Relaxed structures from a DFT study of the etch step *AlF2 + HF(g) → *AlF2-F + H (on 1 O) (HF splitting its H-F bond) on fluorinated α-Al2O3(0001), with 5.1 terminal F and 5.1 bridging F per nm²

They can include metastable forms, forms that only their symmetry keeps from distorting, and reference structures, such as a clean host or a free molecule. Many lattices were held, and may come from another functional. Learned potentials proposed many of the starting structures, and made any amorphous part.

A slab (56 Al, 29 F, 1 H and 70 O atoms), relaxed in r2SCAN+rVV10 with the first 42 atoms held:
156
Lattice="12.5758 0 0 -6.2879 10.891 0 0 0 25" pbc="T T F"
F 8.126 1.446 6.001
F 3.639 3.002 6.001
F -0.848 4.56 6
F 7.23 6.113 6.001
F 2.74 7.672 6
F -1.755 9.225 6
F 6.331 10.783 6
Al 0.031 0.167 7.603
Al 8.114 1.724 7.604
Al 3.624 3.28 7.603
Al -0.867 4.836 7.604
Al 7.217 6.391 7.604
Al 2.726 7.947 7.604
Al -1.766 9.503 7.603
F 8.436 0.029 8.319
F 3.944 1.584 8.319
F -0.547 3.14 8.318
F 7.538 4.697 8.318
F 3.046 6.253 8.318
F -1.445 7.808 8.318
F 6.639 9.364 8.318
O 11.106 0.622 8.385
O 1.325 1.072 8.357
O 6.614 2.178 8.385
O 9.409 2.628 8.357
O 2.123 3.734 8.385
O 4.918 4.184 8.357
O -2.368 5.29 8.385
O 0.427 5.74 8.357
O 5.716 6.846 8.385
O -4.065 7.295 8.357
O 1.225 8.402 8.385
O 4.02 8.852 8.357
O -3.267 9.957 8.384
O -0.472 10.407 8.357
Al 5.508 1.033 9.221
Al 1.017 2.589 9.221
Al 9.102 4.145 9.221
Al 4.61 5.701 9.221
Al 0.118 7.257 9.221
Al -4.372 8.813 9.221
Al 3.712 10.369 9.221
Al 2.663 0.47 9.541
Al 10.747 2.026 9.539
Al 6.255 3.581 9.541
Al 1.765 5.138 9.541
Al -2.727 6.694 9.54
Al 5.357 8.25 9.54
Al 0.864 9.805 9.542
O 4.289 0.11 10.466
O 6.811 0.524 10.487
O 9.609 0.899 10.464
O -0.201 1.669 10.462
O 2.322 2.084 10.488
O 5.118 2.454 10.466
O 7.883 3.223 10.463
O 10.406 3.637 10.485
O 0.63 4.011 10.466
O 3.391 4.778 10.467
O 5.913 5.192 10.485
O 8.713 5.566 10.461
O -1.1 6.335 10.465
O 1.423 6.749 10.487
O 4.219 7.122 10.465
O 6.985 7.89 10.463
O -3.068 8.304 10.488
O -0.273 8.677 10.468
O 2.491 9.446 10.465
O 5.015 9.862 10.484
O -4.76 10.234 10.462
Al 0.016 0.013 11.291
Al 8.098 1.566 11.292
Al 3.609 3.12 11.298
Al -0.882 4.678 11.293
Al 7.203 6.232 11.29
Al 2.708 7.79 11.291
Al -1.785 9.345 11.302
Al 5.372 1.027 11.818
Al 0.889 2.588 11.815
Al 8.973 4.142 11.813
Al 4.478 5.698 11.813
Al -0.018 7.254 11.817
Al -4.504 8.811 11.815
Al 3.58 10.369 11.814
O 8.356 0.141 12.647
O 11.154 0.519 12.621
O 1.102 0.935 12.64
O 6.662 2.07 12.62
O 9.186 2.483 12.642
O -0.622 3.254 12.643
O 2.175 3.63 12.634
O 4.693 4.041 12.648
O 7.461 4.81 12.636
O -2.317 5.183 12.619
O 0.206 5.598 12.646
O 5.763 6.74 12.618
O 8.29 7.152 12.644
O 1.27 8.293 12.624
O 3.794 8.707 12.642
O 6.555 9.483 12.625
O -3.216 9.846 12.625
O -0.697 10.262 12.649
O 3.862 1.694 12.653
O 2.968 6.361 12.653
O -1.529 7.917 12.658
Al 2.72 0.561 13.588
Al 10.816 2.126 13.568
Al 6.33 3.682 13.56
Al 1.828 5.236 13.58
Al -2.666 6.788 13.584
Al 5.428 8.361 13.551
Al 0.928 9.907 13.572
Al 12.467 0.008 13.881
Al 7.969 1.562 13.884
Al 3.48 3.115 13.892
Al -1.013 4.673 13.88
Al 7.078 6.239 13.879
Al 2.574 7.787 13.88
Al -1.928 9.332 13.9
O 6.858 0.422 14.727
O 2.368 1.979 14.735
O 10.455 3.531 14.715
O 5.972 5.087 14.705
O 1.472 6.643 14.733
O 6.751 7.767 14.729
O 5.059 9.759 14.714
F -4.831 10.349 14.744
F 9.531 1.015 14.801
O -0.423 1.523 14.756
F 5.044 2.568 14.795
O 7.661 3.081 14.75
F 0.558 4.128 14.788
O 3.18 4.635 14.784
F 8.648 5.666 14.778
O -1.32 6.186 14.757
F 4.132 7.235 14.806
O -3.039 8.188 14.751
F -0.354 8.789 14.806
O 2.268 9.302 14.753
O -2.218 10.856 14.76
Al 5.359 0.876 15.51
Al 0.866 2.43 15.512
Al 8.958 3.979 15.509
Al 4.487 5.558 15.478
Al -0.032 7.096 15.509
Al 3.563 10.212 15.5
Al -4.541 8.62 15.564
F 5.35 1.172 17.113
F 0.851 2.743 17.111
F 8.993 4.14 17.128
F 4.741 5.903 17.076
F 7.382 6.53 17.068
F -0.028 7.362 17.117
F -4.54 9.224 17.08
F 3.556 10.447 17.112
H 6.493 6.392 17.339

A slab (56 Al, 29 F, 1 H and 70 O atoms), relaxed in r2SCAN+rVV10 with the first 42 atoms held:
156
Lattice="12.5758 0 0 -6.2879 10.891 0 0 0 25" pbc="T T F"
F 8.126 1.446 6.001
F 3.639 3.002 6.001
F -0.848 4.56 6
F 7.23 6.113 6.001
F 2.74 7.672 6
F -1.755 9.225 6
F 6.331 10.783 6
Al 0.031 0.167 7.603
Al 8.114 1.724 7.604
Al 3.624 3.28 7.603
Al -0.867 4.836 7.604
Al 7.217 6.391 7.604
Al 2.726 7.947 7.604
Al -1.766 9.503 7.603
F 8.436 0.029 8.319
F 3.944 1.584 8.319
F -0.547 3.14 8.318
F 7.538 4.697 8.318
F 3.046 6.253 8.318
F -1.445 7.808 8.318
F 6.639 9.364 8.318
O 11.106 0.622 8.385
O 1.325 1.072 8.357
O 6.614 2.178 8.385
O 9.409 2.628 8.357
O 2.123 3.734 8.385
O 4.918 4.184 8.357
O -2.368 5.29 8.385
O 0.427 5.74 8.357
O 5.716 6.846 8.385
O -4.065 7.295 8.357
O 1.225 8.402 8.385
O 4.02 8.852 8.357
O -3.267 9.957 8.384
O -0.472 10.407 8.357
Al 5.508 1.033 9.221
Al 1.017 2.589 9.221
Al 9.102 4.145 9.221
Al 4.61 5.701 9.221
Al 0.118 7.257 9.221
Al -4.372 8.813 9.221
Al 3.712 10.369 9.221
Al 2.662 0.471 9.537
Al 10.748 2.028 9.542
Al 6.258 3.582 9.54
Al 1.76 5.136 9.547
Al -2.723 6.694 9.539
Al 5.356 8.253 9.537
Al 0.867 9.804 9.539
O 4.29 0.113 10.461
O 6.813 0.522 10.474
O 9.612 0.895 10.458
O -0.203 1.672 10.466
O 2.321 2.081 10.486
O 5.117 2.462 10.468
O 7.881 3.226 10.465
O 10.407 3.637 10.488
O 0.626 4.01 10.476
O 3.4 4.773 10.479
O 5.916 5.198 10.493
O 8.715 5.564 10.461
O -1.098 6.336 10.463
O 1.429 6.745 10.483
O 4.228 7.119 10.473
O 6.973 7.897 10.456
O -3.067 8.312 10.474
O -0.269 8.676 10.463
O 2.497 9.441 10.463
O 5.015 9.862 10.487
O -4.766 10.239 10.461
Al 0.01 0.02 11.297
Al 8.103 1.561 11.277
Al 3.602 3.113 11.296
Al -0.891 4.683 11.318
Al 7.214 6.244 11.27
Al 2.708 7.786 11.291
Al -1.781 9.339 11.29
Al 5.372 1.018 11.803
Al 0.874 2.597 11.826
Al 8.98 4.14 11.831
Al 4.486 5.699 11.823
Al -0.024 7.248 11.819
Al -4.502 8.835 11.802
Al 3.587 10.362 11.815
O 8.352 0.12 12.627
O 11.157 0.519 12.622
O 1.103 0.94 12.647
O 3.873 1.712 12.645
O 6.668 2.045 12.587
O 9.183 2.472 12.634
O 2.188 3.633 12.628
O -2.309 5.186 12.612
O 0.205 5.599 12.647
O 8.282 7.188 12.585
O -1.532 7.922 12.645
O 1.276 8.283 12.617
O 3.805 8.698 12.647
O 6.563 9.486 12.64
O -3.214 9.87 12.611
O -0.692 10.26 12.632
O -0.636 3.254 12.673
O 4.738 4.067 12.706
O 7.448 4.817 12.65
O 2.972 6.358 12.655
O 5.756 6.712 12.686
Al 6.375 3.624 13.523
Al 2.728 0.58 13.577
Al 10.795 2.131 13.607
Al 1.81 5.238 13.57
Al -2.671 6.796 13.61
Al 5.439 8.364 13.574
Al 0.932 9.885 13.568
Al 7.166 6.288 13.845
Al 12.459 0.017 13.886
Al 7.973 1.517 13.856
Al 3.49 3.121 13.895
Al -1.075 4.665 13.929
Al 2.582 7.783 13.876
Al -1.906 9.359 13.872
F 8.696 5.854 14.631
O 6.858 0.397 14.711
F 9.547 0.964 14.744
O 2.368 1.991 14.728
O 7.632 3.019 14.712
O 1.49 6.642 14.738
O 6.772 7.766 14.75
O -3.01 8.25 14.723
O 2.277 9.295 14.745
O 5.066 9.758 14.721
O -2.208 10.881 14.743
O -0.424 1.526 14.766
F 5.053 2.584 14.796
O 10.389 3.536 14.768
F 0.548 4.133 14.795
O 3.186 4.643 14.766
O -1.299 6.209 14.761
F 4.146 7.224 14.838
F -0.333 8.796 14.78
F -4.833 10.364 14.792
O 6.063 5.102 14.928
Al 5.378 0.88 15.506
Al 0.864 2.44 15.514
Al -0.013 7.11 15.51
Al -4.509 8.666 15.515
Al 3.566 10.196 15.523
Al 4.388 5.588 15.569
H 6.692 4.898 15.716
Al 8.923 3.533 15.847
F 7.968 4.727 16.618
F 9.256 2.355 16.953
F 5.35 1.185 17.105
F 0.888 2.748 17.113
F -0.019 7.391 17.115
F -4.546 8.929 17.122
F 3.579 10.285 17.144
F 4.505 5.758 17.178

A slab (56 Al, 29 F, 1 H and 70 O atoms), relaxed in r2SCAN+rVV10 with the first 42 atoms held:
156
Lattice="12.5758 0 0 -6.2879 10.891 0 0 0 25" pbc="T T F"
F 8.126 1.446 6.001
F 3.639 3.002 6.001
F -0.848 4.56 6
F 7.23 6.113 6.001
F 2.74 7.672 6
F -1.755 9.225 6
F 6.331 10.783 6
Al 0.031 0.167 7.603
Al 8.114 1.724 7.604
Al 3.624 3.28 7.603
Al -0.867 4.836 7.604
Al 7.217 6.391 7.604
Al 2.726 7.947 7.604
Al -1.766 9.503 7.603
F 8.436 0.029 8.319
F 3.944 1.584 8.319
F -0.547 3.14 8.318
F 7.538 4.697 8.318
F 3.046 6.253 8.318
F -1.445 7.808 8.318
F 6.639 9.364 8.318
O 11.106 0.622 8.385
O 1.325 1.072 8.357
O 6.614 2.178 8.385
O 9.409 2.628 8.357
O 2.123 3.734 8.385
O 4.918 4.184 8.357
O -2.368 5.29 8.385
O 0.427 5.74 8.357
O 5.716 6.846 8.385
O -4.065 7.295 8.357
O 1.225 8.402 8.385
O 4.02 8.852 8.357
O -3.267 9.957 8.384
O -0.472 10.407 8.357
Al 5.508 1.033 9.221
Al 1.017 2.589 9.221
Al 9.102 4.145 9.221
Al 4.61 5.701 9.221
Al 0.118 7.257 9.221
Al -4.372 8.813 9.221
Al 3.712 10.369 9.221
Al 2.664 0.471 9.542
Al 10.75 2.029 9.538
Al 6.255 3.584 9.539
Al 1.76 5.137 9.544
Al -2.726 6.693 9.543
Al 5.358 8.249 9.539
Al 0.865 9.803 9.54
O 4.29 0.109 10.469
O 6.812 0.524 10.48
O 9.616 0.898 10.456
O -0.201 1.666 10.468
O 2.322 2.081 10.487
O 5.115 2.454 10.462
O 7.884 3.222 10.457
O 10.408 3.636 10.488
O 0.622 4.008 10.472
O 3.389 4.778 10.464
O 5.913 5.196 10.483
O 8.715 5.567 10.462
O -1.102 6.334 10.469
O 1.421 6.746 10.485
O 4.219 7.122 10.463
O 6.984 7.896 10.458
O -3.066 8.312 10.488
O -0.271 8.677 10.469
O 2.495 9.444 10.46
O 5.018 9.861 10.486
O -4.757 10.237 10.469
Al 0.018 0.01 11.295
Al 8.104 1.565 11.269
Al 3.605 3.123 11.289
Al -0.889 4.679 11.314
Al 7.204 6.242 11.293
Al 2.706 7.786 11.289
Al -1.779 9.34 11.306
Al 5.373 1.03 11.809
Al 0.877 2.586 11.82
Al 8.971 4.147 11.817
Al 4.481 5.702 11.813
Al -0.026 7.246 11.824
Al -4.495 8.816 11.818
Al 3.59 10.361 11.807
O 8.363 0.139 12.617
O 11.16 0.511 12.623
O 6.659 2.075 12.605
O 9.189 2.483 12.637
O 2.166 3.624 12.625
O 4.69 4.039 12.639
O 7.45 4.815 12.614
O -2.315 5.169 12.631
O 2.967 6.361 12.645
O 5.767 6.74 12.623
O 8.287 7.171 12.628
O 1.275 8.288 12.616
O 3.8 8.705 12.642
O 6.565 9.479 12.645
O -3.209 9.862 12.648
O -0.692 10.265 12.649
O 1.106 0.932 12.652
O 3.868 1.693 12.657
O -0.635 3.245 12.672
O 0.2 5.591 12.651
O -1.532 7.916 12.664
Al 6.329 3.702 13.542
Al 0.95 9.898 13.544
Al 2.733 0.571 13.591
Al 10.809 2.111 13.588
Al 1.819 5.237 13.57
Al -2.689 6.776 13.619
Al 5.433 8.345 13.568
Al 7.98 1.573 13.835
Al 12.469 0.001 13.882
Al 3.471 3.122 13.877
Al -1.054 4.655 13.922
Al 7.095 6.229 13.887
Al 2.583 7.777 13.878
Al -1.9 9.342 13.904
O 6.903 0.413 14.684
O 2.374 1.977 14.739
O 7.639 3.085 14.719
O 5.96 5.09 14.711
F 8.656 5.732 14.683
O 1.473 6.643 14.728
O 2.277 9.296 14.742
O 5.072 9.751 14.728
F 9.546 0.996 14.754
O -0.421 1.509 14.767
F 5.027 2.576 14.804
O 10.422 3.491 14.786
F 0.537 4.115 14.812
O 3.164 4.634 14.752
O -1.315 6.186 14.771
F 4.143 7.234 14.802
O 6.762 7.749 14.755
O -3.013 8.22 14.751
F -0.335 8.795 14.799
F -4.82 10.353 14.791
O -2.173 10.875 14.81
Al 5.439 0.919 15.461
Al 0.866 2.428 15.508
Al 4.464 5.542 15.494
Al -0.026 7.098 15.509
Al -4.523 8.646 15.519
Al 3.567 10.203 15.492
Al 8.929 3.785 15.695
F 5.948 1.404 16.982
F 8.502 2.245 16.957
F 8.93 4.779 17
H 7.586 1.964 17.053
F 0.86 2.679 17.12
F 4.455 5.767 17.11
F -0.019 7.405 17.112
F -4.559 8.981 17.115
F 3.512 10.487 17.098

A slab (56 Al, 29 F, 1 H and 70 O atoms), relaxed in r2SCAN+rVV10 with the first 42 atoms held:
156
Lattice="12.5758 0 0 -6.2879 10.891 0 0 0 25" pbc="T T F"
F 8.126 1.446 6.001
F 3.639 3.002 6.001
F -0.848 4.56 6
F 7.23 6.113 6.001
F 2.74 7.672 6
F -1.755 9.225 6
F 6.331 10.783 6
Al 0.031 0.167 7.603
Al 8.114 1.724 7.604
Al 3.624 3.28 7.603
Al -0.867 4.836 7.604
Al 7.217 6.391 7.604
Al 2.726 7.947 7.604
Al -1.766 9.503 7.603
F 8.436 0.029 8.319
F 3.944 1.584 8.319
F -0.547 3.14 8.318
F 7.538 4.697 8.318
F 3.046 6.253 8.318
F -1.445 7.808 8.318
F 6.639 9.364 8.318
O 11.106 0.622 8.385
O 1.325 1.072 8.357
O 6.614 2.178 8.385
O 9.409 2.628 8.357
O 2.123 3.734 8.385
O 4.918 4.184 8.357
O -2.368 5.29 8.385
O 0.427 5.74 8.357
O 5.716 6.846 8.385
O -4.065 7.295 8.357
O 1.225 8.402 8.385
O 4.02 8.852 8.357
O -3.267 9.957 8.384
O -0.472 10.407 8.357
Al 5.508 1.033 9.221
Al 1.017 2.589 9.221
Al 9.102 4.145 9.221
Al 4.61 5.701 9.221
Al 0.118 7.257 9.221
Al -4.372 8.813 9.221
Al 3.712 10.369 9.221
Al 2.664 0.471 9.539
Al 10.749 2.029 9.537
Al 6.256 3.585 9.541
Al 1.762 5.137 9.543
Al -2.728 6.693 9.543
Al 5.358 8.248 9.539
Al 0.864 9.804 9.541
O 4.291 0.111 10.465
O 6.814 0.526 10.485
O 9.613 0.897 10.462
O -0.202 1.666 10.465
O 2.322 2.082 10.487
O 5.12 2.455 10.465
O 7.883 3.222 10.46
O 10.408 3.634 10.486
O 0.625 4.009 10.469
O 3.392 4.779 10.466
O 5.914 5.196 10.486
O 8.713 5.565 10.464
O -1.1 6.335 10.467
O 1.422 6.748 10.487
O 4.221 7.124 10.467
O 6.981 7.896 10.457
O -3.066 8.309 10.479
O -0.27 8.677 10.47
O 2.494 9.443 10.466
O 5.014 9.86 10.488
O -4.762 10.237 10.464
Al 0.015 0.011 11.289
Al 8.104 1.57 11.277
Al 3.61 3.123 11.294
Al -0.888 4.679 11.307
Al 7.204 6.241 11.3
Al 2.708 7.783 11.291
Al -1.784 9.341 11.296
Al 5.375 1.032 11.812
Al 0.887 2.589 11.814
Al 8.969 4.149 11.823
Al 4.487 5.695 11.818
Al -0.026 7.249 11.825
Al -4.502 8.813 11.81
Al 3.582 10.362 11.806
O 8.353 0.131 12.638
O 11.157 0.508 12.623
O 1.104 0.931 12.645
O 3.867 1.697 12.646
O 6.66 2.076 12.624
O 9.185 2.483 12.637
O 2.174 3.626 12.624
O 7.453 4.804 12.635
O -2.307 5.171 12.622
O 2.97 6.363 12.647
O 5.769 6.734 12.628
O 8.283 7.173 12.616
O 1.275 8.291 12.629
O 6.558 9.479 12.645
O -3.216 9.856 12.621
O -0.693 10.265 12.643
O -0.622 3.249 12.657
O 4.7 4.039 12.65
O 0.206 5.594 12.651
O -1.535 7.914 12.659
O 3.799 8.712 12.658
Al 2.735 0.569 13.574
Al 10.818 2.126 13.56
Al 6.343 3.692 13.591
Al 1.826 5.234 13.573
Al -2.696 6.773 13.62
Al 5.438 8.335 13.567
Al 0.924 9.898 13.563
Al 12.478 0.003 13.874
Al 7.955 1.565 13.85
Al 3.485 3.12 13.88
Al -1.04 4.669 13.909
Al 7.106 6.224 13.898
Al 2.585 7.773 13.88
Al -1.915 9.337 13.882
O 6.88 0.412 14.727
F 9.551 0.998 14.711
O 2.374 1.978 14.727
O 5.971 5.089 14.734
F 8.673 5.778 14.663
O 1.48 6.641 14.732
O -3.015 8.224 14.746
O 5.081 9.752 14.748
O -0.425 1.506 14.762
F 5.048 2.566 14.802
O 7.677 3.051 14.784
O 10.458 3.5 14.764
F 0.551 4.118 14.805
O 3.173 4.633 14.757
O -1.306 6.193 14.768
F 4.149 7.238 14.796
O 6.761 7.752 14.752
F -0.334 8.799 14.788
O 2.274 9.288 14.777
F -4.829 10.351 14.786
O -2.207 10.863 14.752
Al 3.567 10.231 15.421
Al 5.374 0.876 15.498
Al 0.87 2.427 15.498
Al 4.469 5.542 15.504
Al -0.021 7.104 15.507
Al -4.522 8.645 15.516
Al 9.008 3.687 15.759
H 9.472 1.319 17.042
F 9.227 2.292 16.996
F 8.833 4.792 16.959
F 3.479 10.863 16.987
F 5.404 1.141 17.109
F 0.827 2.664 17.113
F 4.421 5.833 17.108
F 0.008 7.425 17.107
F -4.598 8.979 17.111

A slab (56 Al, 29 F, 1 H and 70 O atoms), relaxed in r2SCAN+rVV10 with the first 42 atoms held:
156
Lattice="12.5758 0 0 -6.2879 10.891 0 0 0 25" pbc="T T F"
F 8.126 1.446 6.001
F 3.639 3.002 6.001
F -0.848 4.56 6
F 7.23 6.113 6.001
F 2.74 7.672 6
F -1.755 9.225 6
F 6.331 10.783 6
Al 0.031 0.167 7.603
Al 8.114 1.724 7.604
Al 3.624 3.28 7.603
Al -0.867 4.836 7.604
Al 7.217 6.391 7.604
Al 2.726 7.947 7.604
Al -1.766 9.503 7.603
F 8.436 0.029 8.319
F 3.944 1.584 8.319
F -0.547 3.14 8.318
F 7.538 4.697 8.318
F 3.046 6.253 8.318
F -1.445 7.808 8.318
F 6.639 9.364 8.318
O 11.106 0.622 8.385
O 1.325 1.072 8.357
O 6.614 2.178 8.385
O 9.409 2.628 8.357
O 2.123 3.734 8.385
O 4.918 4.184 8.357
O -2.368 5.29 8.385
O 0.427 5.74 8.357
O 5.716 6.846 8.385
O -4.065 7.295 8.357
O 1.225 8.402 8.385
O 4.02 8.852 8.357
O -3.267 9.957 8.384
O -0.472 10.407 8.357
Al 5.508 1.033 9.221
Al 1.017 2.589 9.221
Al 9.102 4.145 9.221
Al 4.61 5.701 9.221
Al 0.118 7.257 9.221
Al -4.372 8.813 9.221
Al 3.712 10.369 9.221
Al 2.661 0.47 9.54
Al 10.746 2.024 9.542
Al 6.256 3.581 9.543
Al 1.767 5.14 9.537
Al -2.731 6.694 9.539
Al 5.359 8.251 9.542
Al 0.868 9.807 9.539
O 4.288 0.111 10.461
O 6.813 0.524 10.482
O 9.609 0.904 10.472
O -0.202 1.667 10.464
O 2.319 2.081 10.485
O 5.116 2.455 10.462
O 7.886 3.223 10.473
O 10.404 3.632 10.486
O 0.628 4.011 10.459
O 3.392 4.781 10.462
O 5.918 5.192 10.491
O 8.712 5.566 10.468
O -1.098 6.337 10.455
O 1.427 6.752 10.483
O 4.224 7.123 10.466
O 6.985 7.891 10.467
O -3.069 8.305 10.484
O -0.269 8.678 10.461
O 2.496 9.449 10.464
O 5.016 9.864 10.488
O -4.764 10.234 10.465
Al 0.013 0.013 11.298
Al 8.093 1.565 11.3
Al 3.603 3.123 11.291
Al -0.885 4.679 11.266
Al 7.202 6.235 11.306
Al 2.713 7.795 11.294
Al -1.782 9.345 11.288
Al 5.373 1.029 11.811
Al 0.882 2.583 11.814
Al 8.975 4.141 11.834
Al 4.483 5.705 11.814
Al -0.007 7.26 11.806
Al -4.507 8.813 11.815
Al 3.586 10.371 11.822
O 8.358 0.14 12.647
O 11.15 0.527 12.635
O 1.098 0.928 12.646
O 3.86 1.695 12.641
O 6.666 2.068 12.604
O -0.627 3.25 12.642
O 2.173 3.627 12.617
O 4.688 4.042 12.636
O -2.303 5.188 12.607
O 0.22 5.6 12.626
O 2.973 6.367 12.646
O 5.777 6.73 12.631
O 8.293 7.152 12.646
O -1.522 7.92 12.631
O 1.28 8.293 12.617
O 3.804 8.708 12.644
O 6.56 9.476 12.649
O -3.218 9.851 12.619
O -0.697 10.263 12.634
O 9.183 2.503 12.696
O 7.472 4.81 12.667
Al 6.29 3.691 13.538
Al 2.725 0.567 13.573
Al 10.802 2.156 13.629
Al 1.845 5.24 13.575
Al -2.662 6.802 13.551
Al 5.434 8.34 13.58
Al 0.929 9.892 13.572
Al -0.957 4.691 13.819
Al 12.451 0.011 13.885
Al 7.966 1.54 13.888
Al 3.463 3.11 13.887
Al 7.101 6.209 13.916
Al 2.583 7.785 13.886
Al -1.904 9.347 13.875
O 6.849 0.392 14.716
O 2.351 1.972 14.724
O 7.48 2.996 14.738
O 3.177 4.636 14.749
O 5.961 5.084 14.729
O -1.313 6.188 14.733
O 1.464 6.644 14.724
O -3.006 8.208 14.719
O 5.065 9.752 14.732
F 9.532 1.034 14.81
O -0.428 1.524 14.769
F 4.976 2.554 14.804
O -2.024 3.607 14.784
F 0.595 4.14 14.764
F 8.736 5.74 14.846
F 4.15 7.236 14.795
O 6.778 7.74 14.76
F -0.342 8.784 14.759
O 2.279 9.303 14.75
F -4.841 10.347 14.799
O -2.224 10.857 14.754
Al 5.359 0.875 15.5
Al 0.862 2.446 15.507
Al 4.465 5.542 15.51
Al -0.026 7.1 15.534
Al -4.507 8.658 15.502
Al 3.565 10.212 15.512
H 7.658 3.32 15.653
Al 9.805 4.613 16.012
F 8.474 3.951 16.782
F 5.391 1.181 17.1
F 0.83 2.751 17.106
F -1.799 5.315 17.135
F 4.444 5.819 17.114
F 0.029 7.559 17.093
F -4.509 8.887 17.115
F 3.556 10.487 17.116

A slab (56 Al, 29 F, 1 H and 70 O atoms), relaxed in r2SCAN+rVV10 with the first 42 atoms held:
156
Lattice="12.5758 0 0 -6.2879 10.891 0 0 0 25" pbc="T T F"
F 8.126 1.446 6.001
F 3.639 3.002 6.001
F -0.848 4.56 6
F 7.23 6.113 6.001
F 2.74 7.672 6
F -1.755 9.225 6
F 6.331 10.783 6
Al 0.031 0.167 7.603
Al 8.114 1.724 7.604
Al 3.624 3.28 7.603
Al -0.867 4.836 7.604
Al 7.217 6.391 7.604
Al 2.726 7.947 7.604
Al -1.766 9.503 7.603
F 8.436 0.029 8.319
F 3.944 1.584 8.319
F -0.547 3.14 8.318
F 7.538 4.697 8.318
F 3.046 6.253 8.318
F -1.445 7.808 8.318
F 6.639 9.364 8.318
O 11.106 0.622 8.385
O 1.325 1.072 8.357
O 6.614 2.178 8.385
O 9.409 2.628 8.357
O 2.123 3.734 8.385
O 4.918 4.184 8.357
O -2.368 5.29 8.385
O 0.427 5.74 8.357
O 5.716 6.846 8.385
O -4.065 7.295 8.357
O 1.225 8.402 8.385
O 4.02 8.852 8.357
O -3.267 9.957 8.384
O -0.472 10.407 8.357
Al 5.508 1.033 9.221
Al 1.017 2.589 9.221
Al 9.102 4.145 9.221
Al 4.61 5.701 9.221
Al 0.118 7.257 9.221
Al -4.372 8.813 9.221
Al 3.712 10.369 9.221
Al 2.662 0.47 9.539
Al 10.746 2.026 9.542
Al 6.256 3.58 9.542
Al 1.765 5.14 9.536
Al -2.728 6.692 9.542
Al 5.357 8.25 9.54
Al 0.866 9.808 9.54
O 4.288 0.11 10.463
O 6.812 0.526 10.487
O 9.61 0.905 10.471
O -0.2 1.666 10.462
O 2.321 2.08 10.484
O 5.116 2.454 10.463
O 7.885 3.223 10.473
O 10.403 3.638 10.492
O 0.63 4.011 10.459
O 3.389 4.781 10.46
O 5.914 5.191 10.485
O 8.714 5.567 10.47
O -1.102 6.333 10.466
O 1.422 6.752 10.484
O 4.219 7.124 10.462
O 6.987 7.888 10.468
O -3.069 8.303 10.49
O -0.272 8.679 10.463
O 2.492 9.451 10.461
O 5.017 9.861 10.483
O -4.761 10.231 10.463
Al 0.016 0.007 11.291
Al 8.096 1.566 11.31
Al 3.603 3.122 11.289
Al -0.878 4.673 11.285
Al 7.199 6.229 11.292
Al 2.707 7.795 11.291
Al -1.781 9.347 11.294
Al 5.375 1.03 11.813
Al 0.887 2.582 11.811
Al 8.97 4.145 11.837
Al 4.469 5.706 11.809
Al -0.009 7.259 11.81
Al -4.503 8.806 11.818
Al 3.577 10.371 11.814
O 8.363 0.158 12.65
O 11.162 0.511 12.617
O 1.107 0.922 12.638
O 3.863 1.696 12.643
O 6.664 2.075 12.614
O -0.623 3.254 12.631
O 2.172 3.626 12.615
O 4.684 4.043 12.628
O -2.326 5.185 12.647
O 0.206 5.602 12.637
O 2.961 6.369 12.639
O 5.764 6.74 12.613
O -1.519 7.925 12.643
O 1.272 8.304 12.618
O 3.791 8.714 12.635
O 6.559 9.469 12.644
O -3.216 9.847 12.625
O -0.695 10.269 12.644
O 9.182 2.503 12.687
O 7.454 4.815 12.653
O 8.294 7.143 12.662
Al 6.286 3.685 13.521
Al 2.73 0.567 13.573
Al 10.837 2.103 13.567
Al 1.836 5.24 13.577
Al -2.641 6.8 13.568
Al 5.406 8.348 13.573
Al 0.939 9.925 13.569
Al 7.972 1.608 13.922
Al 3.463 3.115 13.883
Al -0.988 4.7 13.87
Al 7.063 6.244 13.88
Al 2.573 7.794 13.88
Al -1.91 9.341 13.888
Al 6.183 10.876 13.882
O 6.859 0.431 14.722
O 2.361 1.972 14.726
O -1.969 3.493 14.715
O 3.176 4.637 14.745
O 5.93 5.094 14.71
O 1.468 6.652 14.722
O 6.742 7.758 14.748
O -3.023 8.189 14.723
O 2.269 9.312 14.749
O 5.05 9.759 14.72
F 9.535 1.035 14.806
O -0.4 1.49 14.753
F 4.99 2.563 14.798
O 7.51 3.083 14.791
F 0.595 4.141 14.762
O -1.32 6.2 14.756
F 4.149 7.247 14.758
F -0.35 8.798 14.795
F -4.831 10.332 14.797
O -2.222 10.855 14.759
F 8.437 5.667 14.997
Al 5.358 0.883 15.502
Al 0.863 2.438 15.497
Al 4.44 5.556 15.536
Al -0.027 7.109 15.512
Al -4.526 8.637 15.506
Al 3.557 10.221 15.51
H 10.261 3.525 15.64
Al 7.858 4.235 16.061
F 9.303 3.806 16.796
F 5.387 1.171 17.105
F 0.796 2.771 17.09
F 4.224 5.969 17.094
F -0.048 7.396 17.115
F -4.526 8.88 17.116
F 3.538 10.492 17.115
F 6.762 4.717 17.183
